Relaxed surfaces of AlSnHf2IrPtLi2 (Cc)

Miller indices refer to the conventional cell with roughly a = 9.0 Å, b = 9.0 Å, c = 7.8 Å, beta = 125.3°. A slab's termination, or an adsorbate's site, needn't be the most stable one. Unless it was free, the lattice is the bulk crystal's, which may come from another functional.

A (021) slab (6 Al, 12 Hf, 6 Ir, 12 Li, 6 Pt and 6 Sn atoms), relaxed in r2SCAN with the first 16 atoms held:
48
Lattice="7.7834 0 0 -0.0003 9.0103 0 0 0 25.1951" pbc="T T F"
Li 0.661 1.183 11.174
Li 4.579 7.83 11.223
Li 4.474 3.435 11.284
Li 0.638 5.577 11.293
Al 5.847 5.603 12.134
Sn 5.822 1.141 12.17
Al 1.916 3.351 12.189
Sn 1.941 7.899 12.154
Ir 7.153 3.438 13.037
Pt 3.268 5.57 13.025
Ir 3.199 1.185 13.124
Pt 7.082 7.823 13.134
Hf 0.65 1.148 13.983
Hf 4.526 3.365 13.985
Hf 0.619 5.618 14.005
Hf 4.515 7.906 14.021
Li 7.076 3.349 7.431
Li 3.283 5.764 7.417
Li 3.285 1.015 7.476
Li 7.153 7.936 7.472
Sn 4.509 3.392 8.523
Sn 0.636 5.639 8.546
Al 0.678 1.08 8.741
Al 4.546 7.874 8.775
Pt 5.911 1.037 9.33
Ir 2.013 7.969 9.342
Pt 1.882 3.302 9.492
Ir 5.79 5.71 9.453
Hf 3.252 1.116 10.291
Hf 7.101 3.399 10.301
Hf 3.244 5.653 10.269
Hf 7.152 7.856 10.27
Li 1.96 3.34 14.843
Li 5.84 5.686 14.824
Li 5.809 1.086 14.942
Li 1.871 7.926 14.937
Al 3.221 1.102 15.896
Sn 7.1 3.384 15.911
Sn 3.227 5.63 15.942
Al 7.105 7.877 15.952
Pt 0.645 1.067 16.706
Ir 0.588 5.7 16.705
Ir 4.547 7.941 16.664
Pt 4.463 3.288 16.766
Hf 5.765 1.05 17.646
Hf 1.906 3.354 17.612
Hf 5.863 5.729 17.615
Hf 1.917 7.9 17.63

A (010) slab (6 Al, 12 Hf, 6 Ir, 12 Li, 6 Pt and 6 Sn atoms), relaxed in r2SCAN:
48
Lattice="7.7835 0 0 2.568 7.3473 0 0 0 26.3983" pbc="T T F"
Li 1.525 2.281 6.074
Li 6.303 5.988 6.257
Sn 8.381 4.556 7.388
Hf 5.879 2.662 7.598
Hf 3.198 6.528 7.638
Al 3.298 0.935 7.682
Pt 3.279 3.581 7.686
Ir 5.787 0.02 7.806
Hf 1.809 2.668 9.72
Hf 6.995 6.358 9.739
Al 7.086 0.861 9.806
Sn 4.473 4.587 9.844
Ir 4.376 7.338 9.805
Li 4.516 1.779 9.855
Pt 7.05 3.553 9.908
Li 9.575 5.459 9.85
Li 8.314 1.835 11.982
Pt 8.341 7.238 11.989
Sn 3.147 0.888 12.082
Hf 5.733 2.732 12.112
Ir 3.099 3.673 12.102
Al 8.345 4.522 12.101
Li 5.784 5.447 12.123
Hf 3.125 6.364 12.058
Sn 7.039 0.888 14.317
Hf 1.841 2.732 14.287
Ir 6.991 3.673 14.297
Al 4.453 4.522 14.297
Li 9.676 5.447 14.276
Hf 7.017 6.364 14.34
Li 4.422 1.835 14.416
Pt 4.449 7.238 14.409
Li 0.624 1.779 16.543
Pt 3.159 3.553 16.49
Li 5.684 5.459 16.548
Al 3.194 0.861 16.592
Sn 8.365 4.587 16.554
Ir 8.268 7.338 16.593
Hf 5.701 2.668 16.678
Hf 3.103 6.358 16.659
Ir 1.896 0.02 18.593
Al 7.19 0.935 18.716
Pt 7.17 3.581 18.712
Hf 1.987 2.662 18.801
Hf 7.09 6.528 18.761
Sn 4.489 4.556 19.01
Li 2.411 5.988 20.141
Li 5.417 2.281 20.324

A (10-1) slab (6 Al, 12 Hf, 6 Ir, 12 Li, 6 Pt and 6 Sn atoms), relaxed in r2SCAN with the first 16 atoms held:
48
Lattice="7.7835 0 0 0 9.0107 0 0 0 25.1486" pbc="T T F"
Hf 7.104 1.149 11.21
Hf 3.212 3.356 11.21
Hf 7.114 5.619 11.174
Hf 3.223 7.897 11.174
Pt 4.548 5.565 12.056
Pt 0.657 7.951 12.056
Ir 4.48 1.18 12.155
Ir 0.588 3.325 12.155
Al 1.932 1.16 13.002
Al 5.824 3.345 13.002
Sn 1.907 5.622 13.037
Sn 5.799 7.894 13.037
Li 7.153 1.169 13.914
Li 3.262 3.336 13.914
Li 7.049 5.564 13.975
Li 3.157 7.952 13.975
Hf 1.942 1.038 7.571
Hf 5.833 3.467 7.571
Hf 1.935 5.716 7.552
Hf 5.827 7.8 7.552
Pt 7.172 1.044 8.423
Pt 3.28 3.462 8.423
Ir 7.094 5.681 8.526
Ir 3.202 7.835 8.526
Al 4.534 5.66 9.235
Al 0.642 7.856 9.235
Sn 4.534 1.13 9.275
Sn 0.642 3.376 9.275
Li 1.881 1.069 10.348
Li 5.773 3.437 10.348
Li 1.97 5.665 10.252
Li 5.862 7.851 10.252
Hf 4.527 1.109 14.892
Hf 0.635 3.397 14.892
Hf 4.471 5.645 14.923
Hf 0.58 7.871 14.923
Pt 1.959 1.049 15.69
Pt 5.851 3.457 15.69
Ir 1.829 5.714 15.845
Ir 5.721 7.802 15.845
Al 7.079 5.678 16.422
Al 3.188 7.838 16.422
Sn 7.121 1.12 16.664
Sn 3.229 3.385 16.664
Li 4.443 5.756 17.735
Li 0.551 7.76 17.735
Li 4.533 0.984 17.762
Li 0.642 3.521 17.762

A (100) slab (6 Al, 12 Hf, 6 Ir, 12 Li, 6 Pt and 6 Sn atoms), relaxed in r2SCAN with the first 16 atoms held:
48
Lattice="7.7832 0 0 0 9.0107 0 0 0 25.176" pbc="T T F"
Li 0.651 1.169 11.174
Li 4.543 7.842 11.174
Li 4.566 3.446 11.293
Li 0.674 5.564 11.293
Al 7.135 3.345 12.128
Al 3.243 5.665 12.128
Sn 3.268 1.117 12.163
Sn 7.159 7.894 12.163
Pt 1.93 3.446 13.02
Pt 5.821 5.565 13.02
Ir 5.892 1.18 13.117
Ir 2 7.831 13.117
Hf 0.659 1.114 13.981
Hf 4.581 3.356 14.002
Hf 0.689 5.655 14.002
Hf 4.55 7.897 13.981
Li 1.94 3.349 7.412
Li 5.832 5.662 7.412
Li 5.843 1.081 7.483
Li 1.951 7.93 7.483
Sn 4.564 3.389 8.533
Sn 0.672 5.621 8.533
Al 0.636 1.142 8.74
Al 4.528 7.869 8.74
Pt 3.183 1.029 9.32
Pt 7.074 7.982 9.32
Ir 7.2 3.304 9.438
Ir 3.309 5.706 9.438
Hf 5.845 1.162 10.285
Hf 1.958 3.392 10.265
Hf 5.85 5.619 10.265
Hf 1.954 7.848 10.285
Li 7.15 3.347 14.816
Li 3.258 5.664 14.816
Li 3.288 1.076 14.936
Li 7.18 7.935 14.936
Al 5.863 1.14 15.884
Sn 1.968 3.38 15.931
Sn 5.86 5.63 15.931
Al 1.972 7.871 15.884
Pt 0.653 1.059 16.698
Ir 4.606 3.302 16.696
Ir 0.714 5.708 16.696
Pt 4.545 7.952 16.698
Hf 3.324 1.115 17.633
Hf 7.118 3.347 17.598
Hf 3.227 5.664 17.598
Hf 7.216 7.896 17.633

A (20-1) slab (6 Al, 12 Hf, 6 Ir, 12 Li, 6 Pt and 6 Sn atoms), relaxed in r2SCAN with the first 16 atoms held:
48
Lattice="7.7834 0 0 -2.5677 7.3477 0 0 0 26.383" pbc="T T F"
Li -0.597 1.857 12.012
Al -0.651 4.565 12.038
Pt -0.661 7.294 12.005
Sn 4.549 0.926 12.081
Hf 1.958 2.769 12.053
Ir 4.585 3.717 12.125
Li 1.906 5.47 12.122
Hf 4.555 6.407 12.088
Sn 0.646 0.911 14.333
Hf 5.835 2.749 14.305
Pt 0.7 3.729 14.258
Al 3.279 4.62 14.291
Li 5.853 5.462 14.265
Hf 0.69 6.445 14.341
Li 3.268 1.907 14.375
Ir 3.239 7.304 14.378
Li 6.227 2.316 6.092
Li 1.381 6.045 6.237
Sn -0.668 4.603 7.407
Al 4.379 1.005 7.623
Hf 1.799 2.737 7.632
Hf 4.536 6.559 7.601
Pt 4.448 3.652 7.691
Ir 1.902 0.058 7.803
Hf 5.909 2.747 9.733
Hf 0.678 6.387 9.742
Pt 5.897 0.044 9.787
Al 0.639 0.957 9.802
Li 3.208 1.823 9.828
Sn 3.213 4.62 9.839
Ir 0.649 3.613 9.898
Li -1.896 5.532 9.85
Al 4.497 0.91 16.536
Pt 4.536 3.611 16.494
Li 2.017 5.508 16.547
Ir 1.992 0.027 16.601
Li 7.07 1.816 16.554
Sn -0.668 4.632 16.559
Hf 4.586 6.409 16.621
Hf 1.999 2.71 16.684
Pt 5.756 0.128 18.615
Ir 0.592 3.618 18.644
Al 0.536 1.011 18.704
Hf 5.785 2.813 18.795
Hf 0.568 6.506 18.762
Sn 3.22 4.619 18.996
Li 2.545 2.195 20.151
Li 5.064 6.238 20.283

A (22-3) slab (10 Al, 20 Hf, 10 Ir, 20 Li, 10 Pt and 10 Sn atoms), relaxed in r2SCAN with the first 16 atoms held:
80
Lattice="6.3714 0 0 -0.0002 17.9867 0 0 0 24.1143" pbc="T T F"
Li 0.008 0.04 12.03
Pt 3.182 0.038 11.997
Hf 4.78 2.231 12.044
Al 1.589 2.253 12.03
Li 6.284 13.452 12.038
Li 0.069 4.494 12.073
Ir 3.106 4.469 12.064
Al 1.637 6.716 12.064
Hf 4.747 6.724 12.065
Li 0.008 8.888 12.105
Ir 3.182 8.911 12.118
Sn 1.59 11.204 12.073
Hf 4.78 11.198 12.088
Pt 3.276 13.461 12.063
Sn 1.576 15.71 12.063
Hf 4.797 15.709 12.056
Li 1.011 8.991 6.096
Li 0.902 -0.001 6.162
Li 0.904 4.639 6.176
Li 0.967 13.364 6.158
Sn 1.637 2.276 7.438
Sn 1.654 15.706 7.416
Al 1.766 6.8 7.631
Hf 4.824 6.823 7.579
Hf 4.823 11.29 7.565
Hf 4.927 15.69 7.642
Hf 4.935 2.219 7.664
Pt 3.248 4.617 7.696
Al 1.813 11.214 7.655
Ir 3.177 9.007 7.77
Ir 3.265 13.402 7.805
Pt 3.377 17.98 7.766
Hf 1.515 13.495 9.69
Hf 1.504 17.968 9.711
Hf 1.564 4.454 9.769
Sn 4.824 4.471 9.844
Pt 0.06 6.73 9.826
Hf 1.581 8.987 9.768
Li 3.242 11.318 9.846
Pt 6.338 11.294 9.768
Al 4.802 13.508 9.792
Li 3.218 15.749 9.801
Al 4.866 17.964 9.804
Li 3.146 2.144 9.857
Ir 6.342 2.173 9.897
Li 3.121 6.713 9.875
Sn 4.807 8.987 9.857
Ir 6.266 15.722 9.855
Li 3.13 2.214 14.215
Pt 6.355 6.775 14.22
Pt 0.061 2.211 14.3
Sn 4.81 4.458 14.278
Li 3.137 6.781 14.28
Al 4.808 8.981 14.279
Li 3.212 11.215 14.327
Ir 6.263 11.198 14.274
Al 4.852 13.445 14.322
Li 3.233 15.606 14.289
Ir 6.334 15.638 14.346
Sn 4.822 17.942 14.284
Hf 1.589 4.467 14.363
Hf 1.533 8.97 14.386
Hf 1.481 13.449 14.425
Hf 1.557 17.932 14.381
Pt 3.307 13.507 16.342
Ir 3.218 4.339 16.385
Pt 3.379 8.917 16.363
Al 1.762 15.737 16.439
Ir 3.169 17.956 16.351
Al 1.792 2.179 16.463
Hf 4.898 6.685 16.482
Hf 4.941 11.174 16.485
Hf 4.887 15.699 16.516
Hf 4.773 2.192 16.56
Sn 1.645 6.655 16.748
Sn 1.64 11.203 16.68
Li 0.882 13.575 17.874
Li 0.927 4.307 17.987
Li 0.908 8.942 17.986
Li 1.028 17.919 18.028

A (221) slab (10 Al, 20 Hf, 10 Ir, 20 Li, 10 Pt and 10 Sn atoms), relaxed in r2SCAN with the first 16 atoms held:
80
Lattice="6.3714 0 0 0.0009 17.9862 0 0 0 24.1388" pbc="T T F"
Li 0.008 6.714 11.997
Pt 3.182 6.68 11.999
Li 0.069 11.253 12.039
Al 4.776 17.955 12.032
Li 6.284 2.225 12.075
Pt 3.276 2.251 12.066
Hf 1.561 4.5 12.058
Al 4.822 4.499 12.065
Hf 1.594 9.02 12.081
Sn 4.775 9.005 12.075
Ir 3.107 11.245 12.065
Hf 1.612 13.485 12.067
Sn 4.762 13.492 12.065
Li 0.009 15.782 12.142
Ir 3.183 15.795 12.118
Hf 1.595 17.969 12.054
Li 5.36 6.716 6.079
Li 5.473 2.093 6.187
Li 5.437 11.335 6.15
Li 5.409 15.722 6.158
Sn 4.727 4.471 7.419
Sn 4.723 8.991 7.379
Hf 1.501 8.975 7.619
Hf 1.509 13.357 7.575
Al 4.598 13.464 7.642
Hf 1.482 17.939 7.624
Pt 3.13 2.129 7.706
Hf 1.462 4.574 7.665
Pt 3.182 15.684 7.736
Al 4.651 17.933 7.676
Ir 3.032 6.745 7.8
Ir 3.11 11.284 7.802
Hf 4.834 2.248 9.737
Hf 4.834 6.724 9.699
Hf 4.825 11.218 9.717
Sn 1.527 2.253 9.832
Al 1.551 6.714 9.797
Li 3.145 8.946 9.808
Al 1.625 11.218 9.838
Pt 0.032 13.404 9.773
Li 3.15 13.416 9.824
Hf 4.82 15.738 9.776
Ir 6.331 17.976 9.828
Li 3.235 0.008 9.875
Ir 0.021 4.549 9.904
Li 3.232 4.548 9.873
Pt 0.103 8.989 9.854
Sn 1.551 15.726 9.856
Li 3.23 4.503 14.21
Pt 0.009 17.925 14.22
Sn 1.542 2.253 14.291
Ir 6.327 4.509 14.304
Sn 1.538 6.758 14.29
Ir 0.038 9.073 14.344
Li 3.159 9.073 14.316
Al 1.571 11.238 14.277
Pt 0.106 13.504 14.278
Li 3.152 13.497 14.327
Al 1.611 15.752 14.292
Li 3.241 17.952 14.268
Hf 4.811 2.268 14.395
Hf 4.842 6.757 14.379
Hf 4.867 11.248 14.406
Hf 4.804 15.75 14.401
Pt 3.063 11.221 16.342
Ir 3.033 15.768 16.336
Ir 3.158 2.354 16.378
Al 4.615 4.514 16.42
Pt 3.19 6.765 16.392
Hf 1.531 4.47 16.509
Al 4.652 8.994 16.456
Hf 1.452 9.065 16.515
Hf 1.481 13.571 16.511
Hf 1.503 17.94 16.487
Sn 4.737 13.513 16.725
Sn 4.718 0.035 16.769
Li 5.478 11.139 17.908
Li 5.465 2.398 17.971
Li 5.415 6.775 17.953
Li 5.364 15.762 18.066
